Relaxed structures from a DFT study of the bcc W(110) / fcc Al(111) junction

They can include metastable forms and reference structures, such as a clean host or a free molecule. Learned potentials proposed many of the starting structures, and made any amorphous part.

The stack (Al75W70), relaxed in r2SCAN under constraints:
145
Lattice="8.3536 0 0 1.4685 12.153 0 0 0 34" pbc="T T F"
W 1.544 0.434 6.5
W 4.632 1.302 6.5
W 7.721 2.17 6.5
W 2.456 3.038 6.5
W 5.544 3.906 6.5
W 8.632 4.774 6.5
W 3.367 5.642 6.5
W 6.455 6.511 6.5
W 1.19 7.379 6.5
W 4.278 8.247 6.5
W 7.367 9.115 6.5
W 2.101 9.983 6.5
W 5.19 10.851 6.5
W 8.278 11.719 6.5
W 0 0 8.722
W 3.088 0.868 8.722
W 6.177 1.736 8.722
W 0.911 2.604 8.722
W 4 3.472 8.722
W 7.088 4.34 8.722
W 1.823 5.208 8.722
W 4.911 6.076 8.722
W 7.999 6.945 8.722
W 2.734 7.813 8.722
W 5.822 8.681 8.722
W 8.911 9.549 8.722
W 3.645 10.417 8.722
W 6.734 11.285 8.722
W 1.54 0.434 10.95
W 4.282 8.247 10.949
W 2.097 9.981 10.949
W 5.192 10.853 10.949
W 4.634 1.306 10.953
W 7.718 2.171 10.958
W 2.454 3.039 10.951
W 5.546 3.909 10.956
W 8.63 4.773 10.957
W 3.369 5.643 10.951
W 6.458 6.51 10.957
W 1.188 7.376 10.953
W 7.367 9.114 10.955
W 8.276 11.72 10.955
W 3.087 0.876 13.149
W 2.733 7.805 13.148
W 3.643 10.417 13.142
W 6.18 1.74 13.178
W 0.9 2.601 13.168
W 4.008 3.481 13.159
W 7.089 4.341 13.186
W 1.817 5.2 13.16
W 4.925 6.081 13.167
W 7.996 6.942 13.181
W 5.833 8.683 13.168
W 8.9 9.546 13.17
W 6.739 11.289 13.169
W 9.809 12.151 13.169
W 1.54 0.428 15.338
W 2.461 3.039 15.342
W 3.377 5.646 15.337
W 4.276 8.252 15.334
W 2.11 9.966 15.325
W 5.166 10.865 15.327
W 4.612 1.322 15.353
W 7.711 2.159 15.428
W 5.551 3.924 15.401
W 8.638 4.754 15.404
W 6.472 6.523 15.431
W 1.206 7.356 15.356
W 7.371 9.12 15.432
W 8.261 11.719 15.429
Al 3.061 0.732 17.481
Al 3.97 3.196 17.516
Al 1.91 5.478 17.51
Al 4.805 5.692 17.547
Al 2.747 7.967 17.478
Al 3.623 10.43 17.451
Al 0.147 0.528 17.575
Al 1.066 2.983 17.556
Al 5.645 8.171 17.575
Al 9.13 10.246 17.566
Al 6.472 10.611 17.573
Al 5.821 0.84 17.654
Al 6.712 3.172 17.745
Al 7.53 5.523 17.748
Al 8.336 7.87 17.656
Al 2.848 1.981 19.931
Al 1.445 9.188 19.941
Al 4.239 9.246 19.9
Al 7 9.232 19.936
Al 2.915 11.668 19.895
Al 5.706 11.727 19.926
Al 8.489 11.679 19.923
Al 5.646 1.998 20.033
Al 8.434 1.984 19.978
Al 1.446 4.407 19.995
Al 4.218 4.39 19.991
Al 2.828 6.804 19.953
Al 5.588 6.798 19.993
Al 7.008 4.395 20.105
Al 8.379 6.786 20.063
Al 1.437 1.149 22.288
Al 4.201 1.153 22.31
Al 7.004 1.151 22.314
Al 2.836 3.577 22.319
Al 8.411 3.577 22.347
Al 1.46 6.013 22.342
Al 4.237 6.016 22.33
Al 2.86 8.447 22.304
Al 5.643 8.461 22.309
Al 8.431 8.471 22.322
Al 1.496 10.886 22.274
Al 4.268 10.877 22.282
Al 7.058 10.89 22.29
Al 5.604 3.586 22.357
Al 7.015 6.033 22.364
Al 2.809 0.328 24.64
Al 5.594 0.328 24.64
Al 8.378 0.328 24.64
Al 1.432 2.759 24.64
Al 4.217 2.759 24.64
Al 7.001 2.759 24.64
Al 2.84 5.189 24.64
Al 5.624 5.189 24.64
Al 8.409 5.189 24.64
Al 1.463 7.62 24.64
Al 4.247 7.62 24.64
Al 7.032 7.62 24.64
Al 2.87 10.051 24.64
Al 5.655 10.051 24.64
Al 8.439 10.051 24.64
Al 2.821 1.946 26.964
Al 5.606 1.946 26.964
Al 8.391 1.946 26.964
Al 1.444 4.376 26.964
Al 4.229 4.376 26.964
Al 7.014 4.376 26.964
Al 2.852 6.807 26.964
Al 5.637 6.807 26.964
Al 8.421 6.807 26.964
Al 1.475 9.238 26.964
Al 4.259 9.238 26.964
Al 7.044 9.238 26.964
Al 2.882 11.668 26.964
Al 5.667 11.668 26.964
Al 8.452 11.668 26.964

One of the parted halves (W70), relaxed in r2SCAN with the first 28 atoms held:
70
Lattice="8.3536 0 0 1.4685 12.153 0 0 0 34" pbc="T T F"
W 1.544 0.434 6.5
W 4.632 1.302 6.5
W 7.721 2.17 6.5
W 2.456 3.038 6.5
W 5.544 3.906 6.5
W 8.632 4.774 6.5
W 3.367 5.642 6.5
W 6.455 6.511 6.5
W 1.19 7.379 6.5
W 4.278 8.247 6.5
W 7.367 9.115 6.5
W 2.101 9.983 6.5
W 5.19 10.851 6.5
W 8.278 11.719 6.5
W 0 0 8.722
W 3.088 0.868 8.722
W 6.177 1.736 8.722
W 0.911 2.604 8.722
W 4 3.472 8.722
W 7.088 4.34 8.722
W 1.823 5.208 8.722
W 4.911 6.076 8.722
W 7.999 6.945 8.722
W 2.734 7.813 8.722
W 5.822 8.681 8.722
W 8.911 9.549 8.722
W 3.645 10.417 8.722
W 6.734 11.285 8.722
W 1.544 0.434 10.947
W 4.632 1.302 10.947
W 7.72 2.17 10.947
W 2.455 3.038 10.947
W 5.544 3.906 10.947
W 8.632 4.774 10.947
W 3.367 5.642 10.947
W 6.455 6.511 10.947
W 1.19 7.379 10.947
W 4.278 8.247 10.947
W 7.366 9.115 10.947
W 2.101 9.983 10.947
W 5.189 10.851 10.947
W 8.278 11.719 10.947
W 0 0 13.178
W 3.088 0.868 13.178
W 6.177 1.736 13.178
W 0.911 2.604 13.178
W 4 3.472 13.178
W 7.088 4.341 13.178
W 1.822 5.209 13.178
W 4.911 6.077 13.178
W 7.999 6.945 13.178
W 2.734 7.813 13.178
W 5.822 8.681 13.178
W 8.911 9.549 13.178
W 3.645 10.417 13.178
W 6.734 11.285 13.178
W 1.545 0.435 15.312
W 4.633 1.302 15.312
W 7.721 2.17 15.312
W 2.456 3.038 15.311
W 5.543 3.906 15.311
W 8.632 4.774 15.311
W 3.365 5.643 15.312
W 6.454 6.511 15.311
W 1.189 7.379 15.312
W 4.277 8.246 15.311
W 7.366 9.115 15.312
W 2.102 9.983 15.312
W 5.189 10.851 15.311
W 8.279 11.719 15.311

One of the parted halves (Al75), relaxed in r2SCAN with the first 30 atoms held:
75
Lattice="8.3536 0 0 1.4685 12.153 0 0 0 34" pbc="T T F"
Al 1.334 0.613 24.602
Al 4.118 0.613 24.602
Al 6.903 0.613 24.602
Al 2.741 3.044 24.602
Al 5.526 3.044 24.602
Al 8.31 3.044 24.602
Al 1.364 5.474 24.602
Al 4.149 5.474 24.602
Al 6.933 5.474 24.602
Al 2.772 7.905 24.602
Al 5.556 7.905 24.602
Al 8.341 7.905 24.602
Al 1.395 10.335 24.602
Al 4.179 10.335 24.602
Al 6.964 10.335 24.602
Al 2.729 1.426 26.927
Al 5.514 1.426 26.927
Al 8.298 1.426 26.927
Al 1.352 3.857 26.927
Al 4.137 3.857 26.927
Al 6.921 3.857 26.927
Al 2.76 6.287 26.927
Al 5.544 6.287 26.927
Al 8.329 6.287 26.927
Al 1.383 8.718 26.927
Al 4.167 8.718 26.927
Al 6.952 8.718 26.927
Al 2.79 11.148 26.927
Al 5.575 11.148 26.927
Al 8.359 11.148 26.927
Al 1.334 0.604 17.568
Al 4.118 0.603 17.568
Al 6.903 0.604 17.569
Al 2.741 3.034 17.568
Al 5.526 3.034 17.571
Al 8.31 3.034 17.57
Al 1.364 5.465 17.569
Al 4.149 5.465 17.568
Al 6.933 5.464 17.569
Al 2.772 7.895 17.57
Al 5.556 7.895 17.568
Al 8.341 7.895 17.568
Al 1.394 10.326 17.568
Al 4.179 10.326 17.569
Al 6.964 10.326 17.568
Al 2.73 1.406 19.933
Al 5.515 1.406 19.934
Al 8.299 1.406 19.933
Al 1.353 3.837 19.934
Al 4.137 3.837 19.933
Al 6.922 3.837 19.934
Al 2.76 6.267 19.933
Al 5.545 6.267 19.933
Al 8.329 6.268 19.933
Al 1.383 8.698 19.933
Al 4.168 8.698 19.934
Al 6.952 8.698 19.933
Al 2.791 11.129 19.933
Al 5.576 11.129 19.933
Al 8.36 11.129 19.933
Al 1.343 2.224 22.27
Al 4.128 2.224 22.27
Al 6.912 2.225 22.27
Al 2.751 4.655 22.27
Al 5.535 4.655 22.27
Al 8.319 4.655 22.27
Al 1.373 7.086 22.27
Al 4.158 7.086 22.27
Al 6.943 7.085 22.27
Al 2.781 9.516 22.27
Al 5.566 9.516 22.27
Al 8.351 9.516 22.27
Al 4.189 11.947 22.27
Al 6.973 11.947 22.27
Al 9.758 11.947 22.27
